Relaxed structures from a DFT study of the reaction O-AlMe2* + H2O → O-AlMe(OH)* + CH4 (co-reactant's ligand exchange; following O-H* + AlMe3 → O-AlMe2* + CH4; the grafted Al is bonded to one O and one OH of the surface) on hydroxylated α-Al2O3(0001), with 15.3 bridging OH per nm²

They can include metastable forms and reference structures, such as a clean host or a free molecule. Learned potentials proposed many of the starting structures, and made any amorphous part.

A slab (Al50CH24O85), relaxed in r2SCAN+rVV10 with the first 35 atoms held:
160
Lattice="12.5758 0 0 -6.2879 10.891 0 0 0 22.5" pbc="T T F"
Al 0.001 0 6
Al 8.085 1.556 6
Al 3.594 3.112 6
Al -0.897 4.668 6
Al 7.187 6.224 6
Al 2.696 7.78 6
Al -1.796 9.335 6
O 11.002 0.59 6.137
O 1.299 1.069 6.137
O 3.871 1.453 6.137
O 6.511 2.146 6.137
O 9.383 2.625 6.137
O -0.621 3.009 6.137
O 2.019 3.702 6.137
O 4.892 4.181 6.137
O 7.464 4.565 6.137
O -2.472 5.258 6.137
O 0.401 5.737 6.137
O 2.972 6.121 6.137
O 5.612 6.814 6.137
O -4.091 7.293 6.137
O -1.519 7.677 6.137
O 1.121 8.369 6.137
O 3.994 8.848 6.137
O 6.565 9.233 6.137
O -3.37 9.925 6.137
O -0.498 10.404 6.137
O 2.074 10.788 6.137
Al 5.39 1.038 7.002
Al 0.899 2.594 7.002
Al 8.984 4.149 7.002
Al 4.492 5.705 7.002
Al 0.001 7.261 7.002
Al -4.49 8.817 7.002
Al 3.594 10.373 7.002
Al 2.695 0.517 7.281
Al 10.778 2.073 7.282
Al 6.291 3.63 7.279
Al 1.797 5.191 7.28
Al -2.694 6.744 7.28
Al 5.389 8.298 7.28
Al 0.899 9.854 7.283
O 4.272 0.068 8.285
O 6.786 0.559 8.28
O 9.598 0.934 8.28
O -0.217 1.624 8.287
O 2.295 2.116 8.281
O 5.104 2.486 8.277
O 7.872 3.174 8.283
O 10.388 3.665 8.283
O 0.611 4.043 8.282
O 3.376 4.731 8.275
O 5.894 5.225 8.273
O 8.704 5.597 8.278
O -1.113 6.29 8.281
O 1.399 6.784 8.28
O 4.212 7.158 8.272
O 6.972 7.844 8.279
O -3.094 8.34 8.275
O -0.286 8.715 8.276
O 2.48 9.403 8.279
O 4.992 9.895 8.277
O -4.778 10.27 8.28
Al 3.596 3.114 9.137
Al -0.899 4.671 9.149
Al 7.193 6.219 9.149
Al 8.086 1.55 9.157
Al 2.702 7.788 9.165
Al -1.798 9.332 9.154
Al 6.283 10.888 9.152
Al 5.386 1.036 9.615
Al 0.894 2.591 9.608
Al 8.984 4.141 9.615
Al 4.504 5.709 9.598
Al 0 7.272 9.611
Al -4.499 8.815 9.609
Al 3.586 10.369 9.619
O 4.712 4.068 10.442
O 2.989 6.36 10.427
O 8.357 0.124 10.467
O 11.182 0.476 10.473
O 1.102 0.963 10.473
O 3.85 1.681 10.469
O 6.691 2.034 10.469
O 9.205 2.519 10.478
O -0.595 3.226 10.511
O 2.182 3.602 10.475
O 7.466 4.784 10.461
O -2.278 5.132 10.462
O 0.22 5.618 10.466
O 5.804 6.694 10.458
O 8.3 7.183 10.459
O -1.529 7.903 10.452
O 1.304 8.264 10.46
O 3.801 8.744 10.472
O 6.554 9.447 10.462
O -3.194 9.814 10.464
O -0.694 10.3 10.474
Al 1.84 5.262 11.327
Al 2.677 0.512 11.374
Al 10.784 2.067 11.415
Al 6.293 3.626 11.39
Al -2.697 6.74 11.37
Al 5.374 8.274 11.393
Al 0.898 9.852 11.398
Al 8.062 1.572 11.733
Al 3.587 3.138 11.689
Al -0.894 4.679 11.721
Al 7.167 6.235 11.72
Al -1.826 9.37 11.733
Al 6.24 10.863 11.721
Al 2.642 7.782 11.776
O 3.182 4.657 12.544
H -0.579 6.883 12.539
O 4.22 7.301 12.547
O 4.032 0.018 12.618
O 6.922 0.448 12.598
O 9.605 1.11 12.579
O 2.363 2.083 12.618
O 5.094 2.654 12.57
O 7.656 3.096 12.627
O -1.997 3.561 12.63
O 6.035 5.107 12.598
H 3.907 5.297 12.645
O 8.714 5.763 12.561
O -1.305 6.231 12.563
O 1.574 6.631 12.603
O 6.766 7.753 12.621
O -2.951 8.228 12.603
H 7.522 8.362 12.638
O -0.285 8.88 12.554
O 2.258 9.324 12.636
O 5.119 9.747 12.606
O -4.773 10.45 12.556
H 4.792 0.624 12.656
O -0.442 1.475 12.664
H 0.409 1.924 12.709
H 8.398 3.722 12.657
H 3.019 9.927 12.664
O 0.665 4.35 12.788
H 1.105 3.483 12.855
H 7.242 0.164 13.457
H 9.764 1.328 13.497
H 2.728 1.804 13.464
H 5.239 2.927 13.476
H -1.65 3.326 13.494
H 6.386 4.843 13.451
H 8.861 6.018 13.472
H 4.373 7.442 13.481
H -2.594 7.973 13.457
H -0.053 8.911 13.483
H 5.463 9.472 13.459
H -4.57 10.582 13.48
Al 1.327 5.683 14.073
H -0.866 6.195 14.508
O -0.053 6.148 15.015
H 3.715 5.608 15.1
H 2.873 4.106 15.382
C 2.734 5.194 15.352
H 2.482 5.511 16.367
